Relaxed structures from a DFT study of these cases:
- rutile TiO2 with 1 Pb for Ti and 2 interstitial H in 8 formula units; lowest arrangement found, stress-free
- anatase TiO2 with 1 Pb for Ti and 2 interstitial H in 8 formula units; lowest arrangement found, stress-free

They can include metastable forms, forms that only their symmetry keeps from distorting, and reference structures, such as a clean host or a free molecule. Many lattices were held, and may come from another functional. Learned potentials proposed many of the starting structures, and made any amorphous part.

A crystal, started in the rutile structure (2 H, 16 O, 1 Pb and 7 Ti atoms), loosely relaxed in PBEsol with the lattice free:
26
Lattice="4.5252 4.5492 -0.0009 5.2963 -5.3225 -0.1516 -4.8127 0.2895 -5.9931" pbc="T T T"
Ti 0.06 -0.072 -6.033
O -1.275 -1.361 -5.687
O 1.402 1.18 -5.587
Ti 3.104 -3.098 -4.77
H 3.067 0.082 -4.783
O 3.993 0.409 -4.683
O 0.691 3.842 -4.653
O -0.937 0.937 -4.566
Ti 1.962 2.598 -4.453
O 0.918 -1.037 -4.407
H 0.531 -1.939 -4.343
O 1.779 -3.772 -3.602
O 3.776 -1.892 -3.507
Ti 4.931 -0.43 -3.126
Ti -0.033 0.11 -2.897
O 1.277 1.527 -2.91
O 3.02 3.258 -2.94
O 4.185 0.362 -1.652
O 4.369 -4.428 -1.633
Pb 2.533 -2.639 -1.622
O 0.852 -0.839 -1.56
O 5.916 -1.367 -1.535
Ti 1.921 2.689 -1.472
Ti 0.057 0.016 -0.131
O 1.386 1.423 -0.113
O 3.131 3.151 -0.085

A crystal, started in the rutile structure (2 H, 16 O, 1 Pb and 7 Ti atoms), loosely relaxed in PBEsol with the lattice free:
26
Lattice="4.5568 4.5584 -0.0206 5.3771 -5.3705 -0.1245 -4.8729 0.3394 -5.9599" pbc="T T T"
O 1.836 -3.554 -5.903
O 3.62 -1.847 -5.92
Ti 5.125 -0.511 -5.899
Ti -0.057 -0.12 -5.941
Ti 3.13 -3.098 -4.59
O -1.034 0.972 -4.591
O 0.805 -0.648 -4.358
O 4.209 0.376 -4.443
O 0.573 3.973 -4.413
Pb 2.387 1.951 -4.331
O 1.996 -3.724 -3.103
O 3.789 -2.031 -3.06
Ti 5.107 -0.453 -3.121
Ti 0.004 -0.053 -2.773
O 3.039 3.369 -2.571
O 1.061 1.531 -2.445
H 2.969 -0.004 -1.709
O 3.876 0.373 -1.673
Ti 3.1 -3.053 -1.635
O 5.983 -1.268 -1.362
O 0.831 -0.852 -1.358
O 4.24 -4.359 -1.348
Ti 1.828 2.765 -1.277
H 5.46 2.022 -0.741
O 5.992 1.202 -0.52
O 3.613 -1.785 -0.29

A crystal, started in the rutile structure (PbTi7H2O16), loosely relaxed in PBEsol with the lattice free:
{"group": "C2", "cell": {"a": 13.532, "b": 7.567, "c": 6.422, "beta": 117.88}, "sites": [["H", "4c", 0.228, 0.0153, 0.8732], ["O", "2a", 0, 0.5594, 0], ["O", "2a", 0, 0.8848, 0], ["O", "2b", 0, 0.1116, 0.5], ["O", "2b", 0, 0.4377, 0.5], ["O", "4c", 0.1172, 0.2571, 0.3112], ["O", "4c", 0.118, 0.2544, 0.9294], ["O", "4c", 0.158, 0.7214, 0.4409], ["O", "4c", 0.1593, 0.7291, 0.863], ["O", "4c", 0.2343, 0.0715, 0.7421], ["O", "4c", 0.2434, 0.9344, 0.237], ["Pb", "2b", 0, 0.8008, 0.5], ["Ti", "2a", 0, 0.3195, 0], ["Ti", "4c", 0.1155, 0.2731, 0.6151], ["Ti", "4c", 0.1271, 0.7417, 0.1235], ["Ti", "4c", 0.2386, 0.176, 0.2488]]}

A crystal, started in the rutile structure (2 H, 16 O, 1 Pb and 7 Ti atoms), loosely relaxed in PBEsol with the lattice free:
26
Lattice="4.7051 4.3936 0.0068 5.6774 -5.3645 -0.167 -5.0916 0.3761 -5.9069" pbc="T T T"
Ti 5.219 -0.613 -5.897
O 3.651 -1.746 -5.675
O 1.593 -3.464 -5.576
H -0.628 1.78 -4.752
O -0.847 0.827 -4.667
Ti 2.914 1.734 -4.602
Ti 2.386 -2.257 -4.388
O 1.126 -0.952 -4.322
O 4.093 0.457 -4.332
O 0.302 3.86 -4.33
H 0.836 2.418 -3.55
O 1.281 1.526 -3.407
O 3.43 3.003 -3.257
O 1.983 -3.573 -2.973
Ti -0.098 -0.068 -2.972
O 3.706 -1.828 -2.939
Ti 5.319 -0.605 -2.944
O 4.563 -4.38 -1.805
Ti 3.291 -3.133 -1.658
O 6.163 -1.526 -1.619
O 4.525 0.34 -1.468
O 0.78 -0.589 -1.383
Pb 2.556 1.664 -1.288
Ti 5.387 -0.605 -0.187
O 6.892 0.679 -0.153
O 3.996 -2.039 -0.129

A crystal, started in the rutile structure (PbTi7H2O16), relaxed in PBEsol with the lattice free:
{"group": "Cm", "cell": {"a": 9.712, "b": 11.944, "c": 6.415, "beta": 128.56}, "sites": [["H", "4b", 0.1108, 0.2708, 0.0854], ["O", "2a", 0.0107, 0.5, 0.1233], ["O", "2a", 0.0633, 0, 0.1901], ["O", "2a", 0.1856, 0, 0.8155], ["O", "2a", 0.2392, 0.5, 0.8607], ["O", "4b", 0.0504, 0.2662, 0.1636], ["O", "4b", 0.1889, 0.2569, 0.8233], ["O", "4b", 0.366, 0.1182, 0.6801], ["O", "4b", 0.3672, 0.1174, 0.2993], ["O", "4b", 0.3959, 0.3408, 0.3089], ["O", "4b", 0.3997, 0.3423, 0.7325], ["Pb", "2a", 0.3187, 0.5, 0.4505], ["Ti", "2a", 0.302, 0, 0.4315], ["Ti", "4b", 0.3495, 0.1155, 0.9771], ["Ti", "4b", 0.3818, 0.3729, 0.0055], ["Ti", "4b", 0.4482, 0.2385, 0.5689]]}

A crystal, started in the rutile structure (PbTi7H2O16), relaxed in r2SCAN+rVV10 with the lattice free:
{"group": "Cm", "cell": {"a": 9.635, "b": 12.017, "c": 6.422, "beta": 128.97}, "sites": [["H", "4b", 0.1114, 0.2712, 0.0849], ["O", "2a", 0.0111, 0.5, 0.1215], ["O", "2a", 0.0642, 0, 0.1892], ["O", "2a", 0.1831, 0, 0.8157], ["O", "2a", 0.2358, 0.5, 0.8609], ["O", "4b", 0.0549, 0.2661, 0.1672], ["O", "4b", 0.1879, 0.2567, 0.8234], ["O", "4b", 0.3641, 0.1184, 0.679], ["O", "4b", 0.3689, 0.1177, 0.3004], ["O", "4b", 0.398, 0.3411, 0.3103], ["O", "4b", 0.3981, 0.3427, 0.7321], ["Pb", "2a", 0.3223, 0.5, 0.453], ["Ti", "2a", 0.3057, 0, 0.4342], ["Ti", "4b", 0.3493, 0.1153, 0.9764], ["Ti", "4b", 0.3808, 0.3729, 0.0043], ["Ti", "4b", 0.4439, 0.2392, 0.5651]]}

A crystal, started in the rutile structure (PbTi7H2O16), relaxed in LDA with the lattice free:
{"group": "Cm", "cell": {"a": 9.195, "b": 12.031, "c": 6.41, "beta": 130.02}, "sites": [["H", "4b", 0.1128, 0.2597, 0.0518], ["O", "2a", 0.0297, 0.5, 0.1321], ["O", "2a", 0.0635, 0, 0.1792], ["O", "2a", 0.1886, 0, 0.8415], ["O", "2a", 0.2164, 0.5, 0.8627], ["O", "4b", 0.073, 0.2581, 0.1645], ["O", "4b", 0.1796, 0.2521, 0.8391], ["O", "4b", 0.356, 0.1173, 0.6789], ["O", "4b", 0.3673, 0.3435, 0.708], ["O", "4b", 0.3857, 0.1168, 0.3175], ["O", "4b", 0.4079, 0.3391, 0.3164], ["Pb", "2a", 0.3524, 0.5, 0.4737], ["Ti", "2a", 0.3193, 0, 0.4488], ["Ti", "4b", 0.3615, 0.1162, 0.9923], ["Ti", "4b", 0.3707, 0.3739, 0.9971], ["Ti", "4b", 0.4188, 0.2408, 0.5457]]}
